Relaxed point defects in CuGaHg2Te4 (I-42m)

Each is one defect in a periodic cell, named by the atoms that it adds and removes. Nearby atoms may have rearranged, and its site needn't be the most stable one. Unless it was free, the lattice is the bulk crystal's, which may come from another functional.

One Cu vacancy (Cu5Ga6Hg12Te24), relaxed in r2SCAN+rVV10:
47
Lattice="3.1068 -9.3203 -6.3429 3.1068 9.3203 -6.3429 12.4271 24.8542 0" pbc="T T T"
Cu 12.437 12.439 -12.657
Te 17.142 23.365 -11.391
Te 10.895 10.903 -11.267
Hg 6.273 3.045 -9.587
Hg 15.578 24.777 -9.574
Hg 9.309 6.212 -9.512
Hg 9.301 12.434 -9.508
Hg 12.479 15.632 -9.459
Hg 15.467 18.58 -9.448
Te 4.639 -4.626 -7.773
Te 4.619 1.584 -7.799
Te 7.805 4.591 -7.778
Te 7.785 10.842 -7.764
Te 10.856 14 -7.773
Te 10.811 20.243 -7.776
Te 14.018 23.281 -7.758
Te 10.834 7.796 -7.749
Te 4.598 7.829 -7.636
Te 14.044 17.024 -7.631
Ga 6.21 0.004 -6.372
Ga 6.217 6.188 -6.38
Cu 9.344 15.562 -6.382
Ga 12.417 18.661 -6.381
Cu 3.108 -3.118 -6.342
Cu 9.286 9.307 -6.333
Ga 12.408 12.407 -6.295
Ga 6.231 12.451 -6.308
Ga 12.423 24.852 -6.312
Cu 15.526 27.949 -6.347
Te 4.599 10.819 -5.059
Te 4.622 -1.575 -4.925
Te 4.619 4.625 -4.928
Te 7.78 7.775 -4.91
Te 10.82 10.805 -4.9
Te 7.832 14.055 -4.932
Te 10.847 17.067 -4.93
Te 13.996 20.235 -4.914
Te 10.846 23.271 -4.875
Te 14.012 26.437 -4.892
Hg 3.016 6.263 -3.231
Hg 6.148 9.401 -3.235
Hg 9.321 12.437 -3.167
Hg 9.32 18.632 -3.17
Hg 3.047 -0.083 -3.118
Hg 12.509 21.79 -3.101
Te 4.683 7.74 -1.465
Te 10.89 20.161 -1.417
